Relaxed structures: Pm-3m PrCd(110) on F-43m ZnSe(110)

1 cell of PrCd(110) on 1 of ZnSe(110), with [001] along [1-10]; the film is strained by +3.7% and +3.7% in the plane and −3.7% along its normal. The learned potential PET-MAD placed the film on the substrate, for up to three pairs of terminations. DFT then relaxed up to 6 Å on each side of the interface, with the rest of the substrate held and the rest of the film rigid, and the same atoms of each slab alone.

The interface (5 Cd, 5 Pr, 10 Se and 10 Zn atoms), relaxed in r2SCAN+rVV10:
30
Lattice="3.9914 0 0 0 5.6447 0 0 0 44.8" pbc="T T F"
Se 3.988 4.357 6.925
Zn 1.991 3.236 7.557
Zn 0.001 5.633 8.993
Se 1.995 1.408 9.095
Se 0.001 4.252 11.049
Zn 1.997 2.833 11.093
Zn 0 0 13.063
Se 1.996 1.411 13.063
Zn 1.996 2.822 15.058
Se 0 4.234 15.058
Zn 0 0 17.054
Se 1.996 1.411 17.054
Zn 1.996 2.822 19.05
Se 0 4.234 19.05
Se 1.995 1.396 21.025
Zn 3.991 5.64 21.057
Zn 1.995 2.833 22.981
Se 3.991 4.232 23.068
Se 1.995 1.412 24.981
Zn 0.001 5.254 25.323
Pr 3.989 2.431 27.004
Cd 1.993 5.11 27.372
Cd 1.997 2.33 29.743
Pr 3.988 5.203 29.904
Pr 3.991 2.37 32.476
Cd 1.995 5.193 32.476
Pr 3.99 5.187 35.125
Cd 2 2.372 35.262
Pr 3.989 2.363 37.842
Cd 2 5.19 37.75

The strained slab of Pm-3m PrCd(110) alone (5 Cd and 5 Pr atoms), relaxed in r2SCAN+rVV10:
10
Lattice="3.9914 0 0 0 5.6447 0 0 0 24" pbc="T T F"
Cd 1.997 5.366 6.739
Pr 0.001 2.543 6.804
Cd 1.997 2.543 9.344
Pr 0.001 5.366 9.336
Pr 0.001 2.544 11.995
Cd 1.996 5.367 11.995
Pr 0 5.361 14.645
Cd 2.001 2.546 14.781
Cd 2.001 5.364 17.27
Pr 3.99 2.537 17.361
